Relaxed structures from a DFT study of S at the Σ3 (111)[1-10] symmetric tilt grain boundary in fcc Ir

They can include metastable forms and reference structures, such as a clean host or a free molecule. Learned potentials proposed many of the starting structures, and made any amorphous part.

A periodic cell (143 Ir and 1 S atoms), relaxed in r2SCAN with the first 12 atoms held:
144
Lattice="8.1564 -4.7091 0 8.1564 4.7091 0 0 0 26.646" pbc="T T T"
Ir 6.118 -3.532 0
Ir 8.836 -3.532 0
Ir 2.04 -1.177 0
Ir 4.758 -1.177 0
Ir 7.477 -1.177 0
Ir 10.196 -1.177 0
Ir 12.914 -1.177 0
Ir 3.399 1.177 0
Ir 6.117 1.177 0
Ir 8.836 1.177 0
Ir 11.555 1.177 0
Ir 7.477 3.532 0
Ir 6.118 -1.962 2.228
Ir 8.838 -1.963 2.228
Ir 11.556 -1.963 2.226
Ir 2.041 0.391 2.228
Ir 4.761 0.39 2.229
Ir 7.476 0.393 2.227
Ir 10.197 0.394 2.228
Ir 12.917 0.392 2.227
Ir 15.633 0.391 2.228
Ir 6.119 2.747 2.228
Ir 8.838 2.745 2.228
Ir 11.556 2.744 2.227
Ir 4.759 -2.748 4.435
Ir 7.478 -2.748 4.431
Ir 10.196 -2.748 4.436
Ir 0.68 -0.392 4.431
Ir 3.4 -0.392 4.431
Ir 6.124 -0.395 4.445
Ir 8.838 -0.392 4.43
Ir 11.555 -0.393 4.429
Ir 14.272 -0.394 4.444
Ir 4.758 1.961 4.429
Ir 7.477 1.963 4.435
Ir 10.197 1.968 4.445
Ir 7.474 -1.177 6.65
Ir 12.925 -1.173 6.646
Ir 10.197 3.525 6.649
Ir 6.12 -3.53 6.661
Ir 8.838 -3.533 6.658
Ir 4.755 -1.178 6.658
Ir 10.196 -1.18 6.654
Ir 3.397 1.176 6.654
Ir 6.115 1.18 6.658
Ir 8.836 1.173 6.657
Ir 11.557 1.172 6.658
Ir 7.481 3.531 6.661
Ir 11.553 -1.965 8.832
Ir 7.5 -4.306 8.894
Ir 6.121 -1.961 8.881
Ir 8.831 -1.968 8.874
Ir 2.033 0.386 8.871
Ir 4.736 0.391 8.882
Ir 7.476 0.392 8.877
Ir 10.186 0.371 8.881
Ir 12.917 0.392 8.885
Ir 6.121 2.747 8.885
Ir 8.84 2.746 8.881
Ir 11.557 2.742 8.877
Ir 4.772 -2.744 11.091
Ir 7.479 -2.746 11.087
Ir 0.684 -0.394 11.087
Ir 3.392 -0.423 11.069
Ir 6.134 -0.373 11.086
Ir 8.808 -0.386 11.07
Ir 11.559 -0.381 11.076
Ir 14.298 -0.381 11.096
Ir 4.772 1.956 11.076
Ir 7.49 1.97 11.092
Ir 10.223 1.963 11.087
S 10.629 -2.5 11.492
Ir 8.801 -3.554 13.338
Ir 6.121 -3.528 13.327
Ir 2.037 -1.165 13.306
Ir 4.765 -1.176 13.325
Ir 7.489 -1.19 13.307
Ir 12.936 -1.168 13.346
Ir 10.192 -1.143 13.339
Ir 3.428 1.152 13.338
Ir 6.136 1.177 13.332
Ir 8.842 1.177 13.325
Ir 11.568 1.188 13.331
Ir 7.485 3.528 13.326
Ir 10.191 -2.751 15.562
Ir 4.761 -2.745 15.558
Ir 7.475 -2.744 15.562
Ir 3.392 -0.397 15.56
Ir 6.12 -0.391 15.559
Ir 8.83 -0.398 15.561
Ir 11.562 -0.391 15.565
Ir 14.279 -0.392 15.567
Ir 4.764 1.966 15.565
Ir 7.482 1.962 15.558
Ir 10.199 1.96 15.558
Ir 8.838 4.311 15.562
Ir 7.479 -4.316 17.77
Ir 3.401 -1.964 17.771
Ir 6.118 -1.961 17.766
Ir 8.837 -1.961 17.765
Ir 11.556 -1.962 17.766
Ir 2.041 0.392 17.764
Ir 4.758 0.392 17.767
Ir 7.476 0.394 17.772
Ir 10.196 0.393 17.767
Ir 12.916 0.394 17.769
Ir 6.12 2.746 17.768
Ir 8.838 2.746 17.766
Ir 6.119 -3.533 19.988
Ir 8.838 -3.532 19.989
Ir 2.041 -1.178 19.99
Ir 4.76 -1.178 19.99
Ir 7.479 -1.178 19.99
Ir 10.197 -1.177 19.987
Ir 12.917 -1.177 19.991
Ir 3.401 1.177 19.988
Ir 6.12 1.177 19.988
Ir 8.839 1.178 19.99
Ir 11.557 1.178 19.988
Ir 7.478 3.531 19.988
Ir 4.759 -2.748 22.21
Ir 7.479 -2.746 22.211
Ir 10.197 -2.747 22.209
Ir 0.681 -0.392 22.211
Ir 3.399 -0.392 22.211
Ir 6.117 -0.392 22.211
Ir 8.838 -0.394 22.211
Ir 11.556 -0.393 22.21
Ir 14.275 -0.393 22.211
Ir 4.758 1.962 22.21
Ir 7.478 1.962 22.21
Ir 10.197 1.962 22.211
Ir 7.477 -4.317 24.418
Ir 3.398 -1.962 24.418
Ir 6.117 -1.962 24.417
Ir 8.836 -1.962 24.419
Ir 11.554 -1.962 24.419
Ir 2.039 0.393 24.419
Ir 4.758 0.393 24.418
Ir 7.476 0.393 24.418
Ir 10.196 0.393 24.418
Ir 12.914 0.393 24.418
Ir 6.117 2.748 24.417
Ir 8.835 2.747 24.418

A slab (144 Ir and 1 S atoms), relaxed in r2SCAN with the first 12 atoms held:
145
Lattice="8.1564 -4.7091 0 8.1564 4.7091 0 0 0 37.32" pbc="T T F"
Ir 6.118 -3.532 19.77
Ir 8.836 -3.532 19.77
Ir 2.04 -1.178 19.77
Ir 4.759 -1.178 19.77
Ir 7.477 -1.178 19.77
Ir 10.196 -1.178 19.77
Ir 12.915 -1.178 19.77
Ir 3.399 1.177 19.77
Ir 6.118 1.177 19.77
Ir 8.837 1.177 19.77
Ir 11.556 1.177 19.77
Ir 7.477 3.531 19.77
S 10.195 -2.747 4.801
Ir 8.795 -3.555 6.421
Ir 10.195 -1.13 6.421
Ir 3.44 1.153 6.422
Ir 4.76 -1.185 6.503
Ir 7.444 -1.158 6.512
Ir 12.948 -1.157 6.512
Ir 6.125 1.18 6.503
Ir 8.83 1.183 6.503
Ir 11.562 1.182 6.504
Ir 14.266 1.18 6.503
Ir 7.476 3.523 6.504
Ir 10.195 3.493 6.512
Ir 4.758 -2.747 8.672
Ir 7.485 -2.745 8.666
Ir 10.195 -2.747 8.695
Ir 0.683 -0.384 8.667
Ir 3.391 -0.384 8.666
Ir 6.117 -0.392 8.683
Ir 8.839 -0.401 8.667
Ir 11.549 -0.4 8.667
Ir 14.272 -0.392 8.681
Ir 4.747 1.964 8.666
Ir 7.477 1.962 8.672
Ir 10.194 1.964 8.681
Ir 7.476 -4.317 10.874
Ir 6.112 -1.96 10.885
Ir 8.832 -1.96 10.877
Ir 11.559 -1.96 10.876
Ir 2.039 0.387 10.876
Ir 4.758 0.393 10.874
Ir 7.472 0.396 10.885
Ir 10.195 0.392 10.873
Ir 12.918 0.396 10.886
Ir 6.123 2.748 10.885
Ir 8.835 2.742 10.886
Ir 11.556 2.742 10.885
Ir 8.838 -3.531 13.107
Ir 2.039 -1.174 13.11
Ir 4.759 -1.177 13.107
Ir 7.48 -1.179 13.111
Ir 10.196 -1.179 13.107
Ir 12.912 -1.179 13.11
Ir 3.397 1.178 13.107
Ir 6.117 1.176 13.107
Ir 8.838 1.177 13.107
Ir 11.554 1.177 13.107
Ir 14.275 1.175 13.107
Ir 7.476 3.533 13.107
Ir 4.757 -2.747 15.332
Ir 7.475 -2.747 15.33
Ir 10.195 -2.747 15.334
Ir 0.678 -0.392 15.331
Ir 3.399 -0.393 15.33
Ir 6.117 -0.392 15.332
Ir 8.836 -0.391 15.33
Ir 11.554 -0.392 15.331
Ir 14.273 -0.392 15.332
Ir 4.758 1.962 15.33
Ir 7.476 1.963 15.332
Ir 10.195 1.962 15.332
Ir 7.477 -4.316 17.541
Ir 3.398 -1.962 17.541
Ir 6.117 -1.962 17.541
Ir 8.836 -1.962 17.543
Ir 11.554 -1.962 17.543
Ir 2.039 0.393 17.543
Ir 4.757 0.393 17.541
Ir 7.477 0.392 17.541
Ir 10.195 0.392 17.541
Ir 12.914 0.392 17.541
Ir 6.117 2.747 17.541
Ir 8.836 2.747 17.541
Ir 7.475 -4.316 22.001
Ir 3.397 -1.961 22.002
Ir 6.115 -1.961 22.002
Ir 8.834 -1.961 22.002
Ir 11.553 -1.961 22.002
Ir 2.037 0.394 22.002
Ir 4.756 0.394 22.001
Ir 7.475 0.394 22.002
Ir 10.194 0.393 22.001
Ir 12.913 0.394 22.002
Ir 6.116 2.748 22.002
Ir 8.834 2.748 22.002
Ir 4.756 -2.746 24.211
Ir 7.475 -2.746 24.211
Ir 10.194 -2.746 24.211
Ir 0.678 -0.392 24.211
Ir 3.397 -0.392 24.211
Ir 6.116 -0.391 24.211
Ir 8.835 -0.392 24.211
Ir 11.553 -0.392 24.211
Ir 14.272 -0.392 24.211
Ir 4.756 1.963 24.211
Ir 7.475 1.963 24.211
Ir 10.194 1.963 24.211
Ir 6.118 -3.532 26.442
Ir 8.836 -3.532 26.442
Ir 2.039 -1.177 26.442
Ir 4.758 -1.177 26.442
Ir 7.477 -1.177 26.442
Ir 10.196 -1.177 26.442
Ir 12.915 -1.177 26.442
Ir 3.399 1.177 26.442
Ir 6.117 1.177 26.442
Ir 8.836 1.177 26.442
Ir 11.555 1.177 26.442
Ir 7.477 3.532 26.442
Ir 7.476 -4.316 28.649
Ir 3.398 -1.962 28.649
Ir 6.116 -1.962 28.649
Ir 8.835 -1.962 28.649
Ir 11.554 -1.962 28.649
Ir 2.038 0.393 28.649
Ir 4.757 0.393 28.649
Ir 7.476 0.393 28.649
Ir 10.194 0.393 28.649
Ir 12.913 0.393 28.649
Ir 6.116 2.748 28.649
Ir 8.835 2.748 28.649
Ir 4.757 -2.746 30.821
Ir 7.476 -2.746 30.82
Ir 10.195 -2.747 30.82
Ir 0.679 -0.392 30.82
Ir 3.398 -0.392 30.82
Ir 6.117 -0.392 30.82
Ir 8.835 -0.392 30.82
Ir 11.554 -0.392 30.82
Ir 14.273 -0.392 30.82
Ir 4.757 1.963 30.82
Ir 7.476 1.963 30.821
Ir 10.195 1.963 30.82

A slab (144 Ir and 1 S atoms), relaxed in r2SCAN with the first 12 atoms held:
145
Lattice="8.1564 -4.7091 0 8.1564 4.7091 0 0 0 37.32" pbc="T T F"
Ir 6.118 -3.532 19.77
Ir 8.836 -3.532 19.77
Ir 2.04 -1.178 19.77
Ir 4.759 -1.178 19.77
Ir 7.477 -1.178 19.77
Ir 10.196 -1.178 19.77
Ir 12.915 -1.178 19.77
Ir 3.399 1.177 19.77
Ir 6.118 1.177 19.77
Ir 8.837 1.177 19.77
Ir 11.556 1.177 19.77
Ir 7.477 3.531 19.77
S 2.039 0.392 4.793
Ir 8.802 -3.513 6.426
Ir 3.434 1.196 6.425
Ir 10.196 3.491 6.425
Ir 4.805 -1.205 6.503
Ir 7.479 -1.174 6.507
Ir 12.912 -1.174 6.508
Ir 10.196 -1.126 6.503
Ir 6.119 1.172 6.507
Ir 8.832 1.177 6.508
Ir 11.56 1.178 6.507
Ir 14.272 1.173 6.507
Ir 7.432 3.505 6.503
Ir 10.194 -2.752 8.665
Ir 4.759 -2.745 8.678
Ir 7.479 -2.749 8.675
Ir 0.683 -0.389 8.665
Ir 3.394 -0.39 8.664
Ir 6.116 -0.395 8.677
Ir 8.839 -0.393 8.677
Ir 11.551 -0.392 8.677
Ir 14.275 -0.395 8.677
Ir 4.754 1.961 8.673
Ir 7.474 1.965 8.677
Ir 10.195 1.966 8.673
Ir 7.477 -4.315 10.873
Ir 6.106 -1.956 10.899
Ir 8.834 -1.964 10.873
Ir 11.558 -1.964 10.871
Ir 2.039 0.392 10.874
Ir 4.759 0.394 10.872
Ir 7.477 0.392 10.879
Ir 10.195 0.38 10.9
Ir 12.915 0.392 10.879
Ir 8.839 2.745 10.871
Ir 11.554 2.745 10.872
Ir 6.128 2.753 10.9
Ir 6.121 -3.534 13.109
Ir 8.838 -3.533 13.107
Ir 2.04 -1.176 13.105
Ir 4.759 -1.178 13.106
Ir 7.48 -1.179 13.109
Ir 10.196 -1.178 13.106
Ir 12.912 -1.18 13.109
Ir 3.398 1.176 13.105
Ir 6.115 1.175 13.109
Ir 8.837 1.18 13.109
Ir 11.556 1.179 13.109
Ir 7.478 3.531 13.106
Ir 4.758 -2.747 15.333
Ir 7.476 -2.747 15.332
Ir 10.195 -2.746 15.328
Ir 3.399 -0.393 15.328
Ir 6.117 -0.393 15.333
Ir 8.836 -0.392 15.333
Ir 11.554 -0.392 15.333
Ir 14.273 -0.393 15.332
Ir 4.758 1.962 15.332
Ir 7.476 1.962 15.333
Ir 10.195 1.962 15.332
Ir 8.835 4.316 15.328
Ir 7.478 -4.317 17.54
Ir 3.398 -1.961 17.54
Ir 6.117 -1.962 17.544
Ir 8.836 -1.963 17.54
Ir 11.554 -1.963 17.54
Ir 2.039 0.392 17.547
Ir 4.757 0.393 17.54
Ir 7.477 0.392 17.54
Ir 10.195 0.392 17.544
Ir 12.914 0.392 17.54
Ir 6.117 2.747 17.544
Ir 8.837 2.748 17.54
Ir 7.474 -4.315 22.001
Ir 3.396 -1.961 22.001
Ir 6.115 -1.961 22.002
Ir 8.833 -1.961 22.001
Ir 11.553 -1.961 22.001
Ir 2.037 0.394 22.002
Ir 4.756 0.394 22.001
Ir 7.474 0.394 22.002
Ir 10.193 0.393 22.002
Ir 12.912 0.394 22.002
Ir 6.115 2.748 22.002
Ir 8.834 2.748 22.001
Ir 4.756 -2.746 24.211
Ir 7.475 -2.746 24.211
Ir 10.193 -2.746 24.211
Ir 0.678 -0.391 24.211
Ir 3.396 -0.391 24.211
Ir 6.115 -0.391 24.211
Ir 8.834 -0.391 24.211
Ir 11.553 -0.391 24.211
Ir 14.272 -0.391 24.211
Ir 4.756 1.963 24.211
Ir 7.475 1.963 24.211
Ir 10.193 1.963 24.211
Ir 6.117 -3.532 26.442
Ir 8.836 -3.532 26.442
Ir 2.039 -1.177 26.442
Ir 4.757 -1.177 26.442
Ir 7.476 -1.177 26.442
Ir 10.195 -1.177 26.442
Ir 12.914 -1.177 26.442
Ir 3.398 1.177 26.442
Ir 6.117 1.177 26.442
Ir 8.835 1.177 26.442
Ir 11.554 1.177 26.442
Ir 7.476 3.532 26.442
Ir 7.475 -4.316 28.649
Ir 3.397 -1.961 28.649
Ir 6.115 -1.961 28.649
Ir 8.834 -1.961 28.649
Ir 11.553 -1.961 28.649
Ir 2.037 0.393 28.649
Ir 4.756 0.393 28.649
Ir 7.475 0.393 28.649
Ir 10.194 0.393 28.649
Ir 12.913 0.393 28.649
Ir 6.115 2.748 28.649
Ir 8.834 2.748 28.649
Ir 4.756 -2.746 30.82
Ir 7.475 -2.746 30.82
Ir 10.194 -2.746 30.82
Ir 0.678 -0.392 30.82
Ir 3.397 -0.392 30.82
Ir 6.116 -0.392 30.82
Ir 8.835 -0.392 30.82
Ir 11.553 -0.392 30.82
Ir 14.272 -0.392 30.82
Ir 4.756 1.963 30.82
Ir 7.475 1.963 30.82
Ir 10.194 1.963 30.82

A slab (143 Ir and 1 S atoms), relaxed in r2SCAN with the first 12 atoms held:
144
Lattice="8.1564 -4.7091 0 8.1564 4.7091 0 0 0 37.32" pbc="T T F"
Ir 6.118 -3.532 19.77
Ir 8.836 -3.532 19.77
Ir 2.04 -1.178 19.77
Ir 4.759 -1.178 19.77
Ir 7.477 -1.178 19.77
Ir 10.196 -1.178 19.77
Ir 12.915 -1.178 19.77
Ir 3.399 1.177 19.77
Ir 6.118 1.177 19.77
Ir 8.837 1.177 19.77
Ir 11.556 1.177 19.77
Ir 7.477 3.531 19.77
Ir 4.755 -1.176 6.507
Ir 7.462 -1.164 6.533
Ir 10.207 -1.165 6.533
Ir 12.915 -1.176 6.505
Ir 3.415 1.184 6.533
Ir 6.114 1.177 6.505
Ir 8.835 1.176 6.505
Ir 11.553 1.179 6.505
Ir 14.254 1.183 6.533
Ir 7.472 3.516 6.534
Ir 10.198 3.514 6.533
Ir 7.505 -2.764 8.637
Ir 10.164 -2.764 8.638
Ir 0.678 -0.357 8.638
Ir 4.758 -2.735 8.685
Ir 3.375 -0.379 8.671
Ir 6.107 -0.399 8.685
Ir 8.835 -0.417 8.671
Ir 11.564 -0.399 8.685
Ir 14.294 -0.379 8.671
Ir 4.756 1.976 8.684
Ir 7.487 1.957 8.685
Ir 10.182 1.957 8.684
Ir 7.479 -4.315 10.88
Ir 6.115 -1.961 10.886
Ir 8.836 -1.966 10.88
Ir 11.555 -1.962 10.886
Ir 2.035 0.395 10.881
Ir 4.755 0.398 10.877
Ir 7.472 0.388 10.878
Ir 10.198 0.388 10.878
Ir 12.916 0.398 10.878
Ir 6.122 2.747 10.878
Ir 8.836 2.746 10.886
Ir 11.548 2.746 10.877
Ir 6.119 -3.533 13.112
Ir 8.836 -3.532 13.103
Ir 2.039 -1.176 13.112
Ir 4.763 -1.18 13.099
Ir 7.478 -1.179 13.112
Ir 10.194 -1.179 13.112
Ir 12.91 -1.181 13.098
Ir 3.397 1.177 13.112
Ir 6.118 1.177 13.113
Ir 8.837 1.182 13.098
Ir 11.555 1.176 13.113
Ir 7.477 3.534 13.112
Ir 4.758 -2.747 15.33
Ir 7.478 -2.748 15.335
Ir 10.194 -2.748 15.335
Ir 0.679 -0.391 15.335
Ir 3.4 -0.393 15.329
Ir 6.117 -0.393 15.33
Ir 8.836 -0.39 15.33
Ir 11.554 -0.393 15.33
Ir 14.272 -0.393 15.33
Ir 4.757 1.962 15.33
Ir 7.476 1.963 15.33
Ir 10.195 1.963 15.33
Ir 7.476 -4.317 17.543
Ir 3.398 -1.962 17.54
Ir 6.117 -1.962 17.541
Ir 8.836 -1.962 17.543
Ir 11.555 -1.962 17.542
Ir 2.038 0.393 17.543
Ir 4.758 0.393 17.54
Ir 7.476 0.393 17.54
Ir 10.195 0.392 17.54
Ir 12.914 0.393 17.54
Ir 6.117 2.747 17.54
Ir 8.836 2.747 17.542
Ir 3.397 -1.962 22
Ir 6.115 -1.961 22.001
Ir 8.834 -1.959 22.005
Ir 11.553 -1.961 22.001
Ir 2.039 0.393 22.005
Ir 4.756 0.394 22
Ir 7.474 0.394 22
Ir 10.194 0.394 22
Ir 12.912 0.394 22
Ir 15.629 0.393 22.005
Ir 6.115 2.748 22
Ir 8.834 2.749 22.001
Ir 4.759 -2.748 24.209
Ir 7.476 -2.747 24.212
Ir 10.192 -2.747 24.213
Ir 0.678 -0.39 24.213
Ir 3.397 -0.392 24.212
Ir 6.118 -0.393 24.209
Ir 8.834 -0.391 24.213
Ir 11.55 -0.393 24.209
Ir 14.272 -0.392 24.213
Ir 4.753 1.962 24.21
Ir 7.475 1.966 24.209
Ir 10.194 1.966 24.21
Ir 6.117 -3.529 26.448
Ir 8.835 -3.531 26.448
Ir 4.746 -1.17 26.422
Ir 7.474 -1.178 26.448
Ir 10.198 -1.179 26.449
Ir 12.925 -1.17 26.421
Ir 3.398 1.18 26.449
Ir 6.116 1.177 26.442
Ir 8.835 1.165 26.421
Ir 11.554 1.178 26.442
Ir 7.479 3.531 26.449
Ir 10.193 3.53 26.448
Ir 3.398 -1.959 28.644
Ir 6.119 -1.963 28.646
Ir 11.549 -1.963 28.647
Ir 4.755 0.391 28.644
Ir 7.478 0.393 28.644
Ir 10.19 0.394 28.644
Ir 12.915 0.391 28.644
Ir 6.113 2.751 28.644
Ir 8.834 2.752 28.647
Ir 7.479 -4.312 28.657
Ir 8.834 -1.966 28.657
Ir 2.033 0.396 28.657
Ir 3.443 -0.418 30.818
Ir 6.119 -0.388 30.814
Ir 11.551 -0.388 30.813
Ir 14.227 -0.418 30.817
Ir 8.835 -0.339 30.817
Ir 4.758 1.958 30.813
Ir 7.47 1.963 30.813
Ir 10.199 1.964 30.813
Ir 12.911 1.959 30.814
Ir 7.44 -2.726 30.895
Ir 10.23 -2.726 30.897
Ir 8.835 4.276 30.897
S 8.835 -3.531 32.529
